Relaxed structures: In0.75Al0.0625Ga0.1875As/In0.9375Ga0.0625As0.3125P0.6875 on InP(001)

Each layer is strained to the substrate's lattice, and an alloy is one quasirandom cell.

A superlattice of the two layers (Al2As33Ga6In40P15), relaxed in r2SCAN:
96
Lattice="8.3226 0 0 0 8.3226 0 0 0 36.0954" pbc="T T T"
In 4.221 0 0.83
Al 4.207 4.167 0.822
In 8.272 4.207 0.773
In 8.252 8.279 0.787
As 2.166 4.16 2.176
As 2.062 0.004 2.267
As 6.159 4.168 2.365
As 6.25 8.318 2.472
In 2.081 2.105 3.796
Ga 6.238 2.102 3.79
In 2.092 6.221 3.769
Ga 6.228 6.222 3.791
As 4.254 6.24 5.233
As 8.228 6.228 5.215
As 4.271 2.082 5.255
As 8.21 2.091 5.256
In 4.218 4.177 6.816
In 8.266 4.181 6.823
In 4.215 8.306 6.818
In 8.263 8.3 6.824
As 2.09 0.002 8.334
As 2.085 4.159 8.308
As 6.239 4.26 8.457
As 6.225 8.222 8.481
In 2.109 2.097 9.906
In 6.224 2.094 9.912
In 2.107 6.225 9.902
Ga 6.228 6.225 9.918
As 8.223 6.237 11.336
As 8.32 2.079 11.43
As 4.273 6.141 11.423
As 4.177 2.183 11.52
Al 4.219 4.182 12.942
In 4.212 8.299 12.93
In 8.259 8.296 12.944
In 8.264 4.182 12.954
As 2.185 4.187 14.311
As 2.079 8.304 14.405
As 6.139 4.163 14.523
As 6.229 8.322 14.594
In 2.105 2.108 15.901
Ga 6.215 2.088 15.936
In 2.1 6.218 15.939
Ga 6.221 6.235 15.928
As 8.226 2.089 17.345
As 4.255 2.071 17.413
As 8.217 6.232 17.352
As 4.266 6.251 17.4
In 8.241 4.16 18.929
In 8.278 8.32 18.935
In 4.241 4.172 18.962
In 4.202 8.309 19.003
As 2.068 4.174 20.413
P 2.058 8.303 20.403
P 6.254 4.182 20.501
P 6.262 8.299 20.501
In 2.073 2.033 21.91
In 6.249 2.085 21.922
In 6.286 6.235 22.014
In 2.031 6.282 21.969
As 0.002 2.083 23.483
As 4.159 2.083 23.471
P 0.018 6.233 23.53
As 4.138 6.233 23.519
In 4.177 0.018 25.049
In 0.027 4.175 25.048
In 8.306 8.3 25.012
In 4.13 4.135 25.084
P 6.251 4.167 26.499
P 6.252 8.318 26.495
As 2.07 0.099 26.593
P 2.068 4.064 26.601
Ga 2.071 2.125 28.008
In 6.252 2.075 27.955
In 2.075 6.206 28.007
In 6.247 6.251 27.966
P 4.07 2.081 29.341
P 0.092 2.074 29.36
P 4.172 6.249 29.43
P 8.312 6.257 29.452
In 4.178 4.147 30.843
In 8.306 4.141 30.849
In 0.032 0.027 30.911
In 4.132 0.02 30.874
P 6.226 0.015 32.337
P 6.241 4.152 32.319
As 2.082 4.171 32.391
P 2.101 8.319 32.42
In 6.218 2.095 33.802
In 6.257 6.233 33.801
In 2.112 2.057 33.911
In 2.07 6.271 33.942
As 8.285 2.073 35.37
P 8.277 6.252 35.352
As 4.21 2.18 35.473
As 4.214 6.149 35.457
